Relaxed surfaces of LaMn3Ti4O12 (Im-3)

Miller indices refer to the conventional cell with roughly a = 7.5 Å. A slab's termination, or an adsorbate's site, needn't be the most stable one. Unless it was free, the lattice is the bulk crystal's, which may come from another functional.

A (110) slab (4 La, 12 Mn, 48 O and 16 Ti atoms, net moment 3.9 μB), relaxed in r2SCAN with the first 32 atoms held:
80
Lattice="7.5645 0 0 0 10.6949 0 0 0 25.7606" pbc="T T F"
O 3.782 4.779 11.418
O 0 10.117 11.418
Ti 1.891 0.006 11.501
Ti 5.674 0.006 11.501
Mn 0 2.679 11.5
Mn 3.782 2.679 11.5
Ti 1.891 5.352 11.5
Ti 5.674 5.352 11.5
Mn 0 8.026 11.5
Mn 3.782 8.026 11.5
O 3.782 0.579 11.583
O 0 5.936 11.582
O 1.423 3.772 12.593
O 6.142 3.772 12.593
O 2.361 9.114 12.588
O 5.203 9.114 12.588
O 1.547 1.012 13.167
O 6.017 1.012 13.167
O 2.24 6.359 13.169
O 5.324 6.359 13.169
O 3.782 2.597 13.6
O 0 7.945 13.591
Mn 0 0.006 14.174
La 3.782 0.006 14.174
Ti 1.891 2.68 14.174
Ti 5.674 2.68 14.174
La 0 5.354 14.174
Mn 3.782 5.354 14.174
Ti 1.891 8.028 14.174
Ti 5.674 8.028 14.174
O 3.782 8.11 14.748
O 0 2.762 14.757
O 2.148 1.051 7.94
O 5.417 1.051 7.94
O 1.638 6.392 7.941
O 5.926 6.392 7.941
O 0 2.786 8.296
O 3.782 8.118 8.293
Mn 0 5.275 8.654
Mn 3.782 10.644 8.667
Ti 1.928 7.935 8.846
Ti 5.637 7.935 8.846
La 0 0.107 8.856
Ti 1.855 2.59 8.857
Ti 5.709 2.59 8.857
O 3.782 3.059 8.927
La 3.782 5.444 8.866
O 0 8.425 8.863
O 1.598 4.416 9.773
O 5.967 4.416 9.773
O 2.184 9.756 9.769
O 5.38 9.756 9.769
O 1.453 1.673 10.432
O 6.112 1.673 10.432
O 2.329 7.032 10.43
O 5.236 7.032 10.43
O 2.248 4.397 15.136
O 5.317 4.397 15.136
O 1.542 9.744 15.138
O 6.022 9.744 15.138
O 2.347 1.595 15.747
O 5.217 1.595 15.747
O 1.438 6.943 15.739
O 6.126 6.943 15.739
O 0 4.954 16.847
Ti 2.004 5.155 16.819
Ti 5.561 5.155 16.819
Ti 1.779 10.501 16.817
Ti 5.786 10.501 16.817
Mn 3.782 2.563 16.878
Mn 0 2.765 16.904
Mn 0 7.911 16.88
Mn 3.782 8.112 16.903
O 3.782 10.302 16.854
O 0 0.667 17.088
O 3.782 6.015 17.086
O 2.183 3.603 17.67
O 5.382 3.603 17.67
O 1.6 8.953 17.672
O 5.964 8.953 17.672

A (100) slab (4 La, 12 Mn, 48 O and 16 Ti atoms, net moment 3.2 μB), relaxed in r2SCAN with the first 32 atoms held:
80
Lattice="7.5609 0 0 0 7.5645 0 0 0 30.7678" pbc="T T F"
O 2.244 0 13.023
O 5.317 0 13.023
O 3.78 2.361 13.14
O 3.78 5.203 13.14
Ti 1.89 1.891 13.493
Ti 5.671 1.891 13.493
Ti 1.89 5.674 13.493
Ti 5.671 5.674 13.493
O 0 1.423 13.838
O 0 6.142 13.838
O 1.543 3.782 13.957
O 6.018 3.782 13.957
Mn 0 0 15.384
Mn 3.78 0 15.384
O 2.357 1.547 15.384
O 5.204 1.547 15.384
Mn 0 3.782 15.384
La 3.78 3.782 15.384
O 2.357 6.017 15.384
O 5.204 6.017 15.384
O 1.543 3.782 16.81
O 6.018 3.782 16.81
O 0 1.423 16.93
O 0 6.142 16.93
Ti 1.89 1.891 17.274
Ti 5.671 1.891 17.274
Ti 1.89 5.674 17.274
Ti 5.671 5.674 17.274
O 3.78 2.361 17.628
O 3.78 5.203 17.628
O 2.244 0 17.745
O 5.317 0 17.745
Mn 3.78 0 7.72
O 2.458 1.577 7.865
O 5.103 1.577 7.865
La 3.78 3.782 7.895
O 2.458 5.988 7.865
O 5.103 5.988 7.865
Mn 0 3.782 8.535
O 1.795 3.782 9.166
O 5.765 3.782 9.166
O 0 1.702 9.427
O 0 5.862 9.427
Ti 1.93 1.803 9.575
Ti 5.63 1.803 9.575
Ti 1.93 5.761 9.575
Ti 5.63 5.761 9.575
O 3.78 2.304 10.126
O 3.78 5.26 10.126
O 2.18 0 10.208
O 5.381 0 10.208
La 0 0 11.588
Mn 3.78 0 11.605
Mn 3.78 3.782 11.586
O 1.429 2.251 11.668
O 6.132 2.251 11.668
O 1.429 5.314 11.668
O 6.132 5.314 11.668
Mn 0 3.782 11.755
Mn 0 3.782 18.72
La 0 0 19.211
O 1.398 2.276 19.176
O 6.163 2.276 19.176
Mn 3.78 3.782 19.187
O 1.398 5.288 19.176
O 6.163 5.288 19.176
Mn 3.78 0 19.425
O 3.78 2.119 20.563
O 3.78 5.445 20.563
O 2.089 0 20.788
O 5.472 0 20.788
Ti 1.873 2.037 20.948
Ti 5.688 2.037 20.948
Ti 1.873 5.527 20.948
Ti 5.688 5.527 20.948
O 0 1.53 21.409
O 0 6.034 21.409
O 1.783 3.782 21.554
O 5.778 3.782 21.554
Mn 0 0 22.731

A (111) slab (6 La, 18 Mn, 72 O and 24 Ti atoms, net moment 5.6 μB), relaxed in r2SCAN with the first 46 atoms held:
120
Lattice="10.6953 0 0 5.3451 9.2634 0 0 0 28.3428" pbc="T T F"
O 6.353 0.676 11.783
O 2.761 3.419 11.79
O 6.93 5.167 11.789
O 9.109 0.244 12.191
O 1.006 1.245 12.187
O 5.925 7.769 12.189
La 5.348 3.088 12.258
Mn 10.695 3.088 12.258
O 9.689 4.931 12.329
O 12.282 5.933 12.325
Mn 8.02 7.72 12.258
O 10.115 7.671 12.327
Mn 13.368 7.72 12.258
O 3.766 1.01 12.727
O 7.934 2.757 12.726
O 4.343 5.5 12.733
Ti 0.001 0.001 13.35
Ti 5.349 0.001 13.35
Ti 2.674 4.632 13.349
Ti 8.022 4.632 13.349
O 11.701 3.77 13.972
O 8.106 6.51 13.969
O 12.282 8.253 13.965
Mn 2.675 1.545 14.441
Mn 8.023 1.545 14.441
O 5.922 1.595 14.37
O 3.766 3.339 14.374
O 6.353 4.34 14.373
Mn 5.348 6.176 14.441
La 10.695 6.176 14.441
O 10.123 1.494 14.513
O 15.038 8.012 14.509
O 6.93 9.013 14.509
O 9.109 4.1 14.917
O 13.285 5.842 14.914
O 9.689 8.583 14.911
Ti 5.349 3.088 15.533
Ti 10.696 3.088 15.532
Ti 8.022 7.721 15.533
Ti 13.369 7.721 15.533
O 6.353 6.852 16.149
O 8.111 0.332 16.156
O 1.584 2.079 16.156
O 11.275 4.682 16.555
O 9.109 6.42 16.557
O 11.701 7.421 16.553
O 6.086 1.568 7.976
O 3.652 3.214 7.981
O 6.296 4.495 7.979
Mn 2.78 1.481 8.07
Mn 8.029 1.679 8.077
O 9.993 1.656 8.088
Mn 5.24 6.126 8.068
La 10.694 6.177 8.065
O 14.966 7.83 8.089
O 7.133 9.05 8.088
O 9.367 4.259 8.26
O 13.019 5.989 8.252
O 9.701 8.29 8.263
Ti 5.347 3.09 8.714
Ti 10.475 3.07 9.146
Ti 13.496 7.54 9.143
Ti 8.117 7.923 9.145
Mn 5.596 0.185 9.637
O 8.043 0.25 9.595
O 1.538 2.166 9.602
Mn 2.716 4.336 9.622
Mn 7.739 4.754 9.633
O 6.458 6.842 9.597
La 0.002 0.002 9.831
O 11.343 4.708 9.972
O 9.101 6.352 9.975
O 11.646 7.468 9.975
O 4.303 1.794 10.14
O 6.989 2.832 10.141
O 4.749 4.635 10.149
O 9.661 2.404 10.624
O 14.473 7.167 10.625
O 7.943 8.956 10.625
Ti 7.944 1.519 11.208
Ti 2.689 1.625 11.206
Ti 5.408 6.123 11.205
Ti 10.695 6.177 11.186
Mn 5.624 0.147 16.313
Mn 2.657 4.371 16.353
Mn 7.808 4.773 16.361
La 0.003 0.001 16.555
O 4.328 1.838 16.697
O 6.946 2.846 16.69
O 4.767 4.6 16.698
O 9.737 2.365 17.171
O 14.484 7.253 17.17
O 7.867 8.921 17.168
Ti 10.691 6.187 17.692
Ti 2.773 1.416 17.774
Ti 8.076 1.673 17.778
Ti 5.202 6.157 17.783
O 6.37 0.571 18.196
O 2.652 3.463 18.204
O 7.027 5.242 18.206
La 5.35 3.086 18.689
Mn 11.104 3.172 18.828
O 9.877 4.765 18.804
O 12.334 6.165 18.8
O 9.867 7.583 18.813
Mn 13.088 8.034 18.833
O 9.083 0.303 18.913
O 1.072 1.259 18.909
Mn 7.876 7.3 18.876
O 5.896 7.717 18.914
O 3.959 1.23 19.372
O 7.649 2.81 19.38
O 4.439 5.22 19.382
Ti 8.223 4.635 19.549
Ti 13.262 4.792 19.545
Ti 10.607 9.082 19.532
Ti 0.005 0.007 19.697
O 12.187 3.874 20.521
O 11.933 8.622 20.52
O 7.949 6.002 20.552
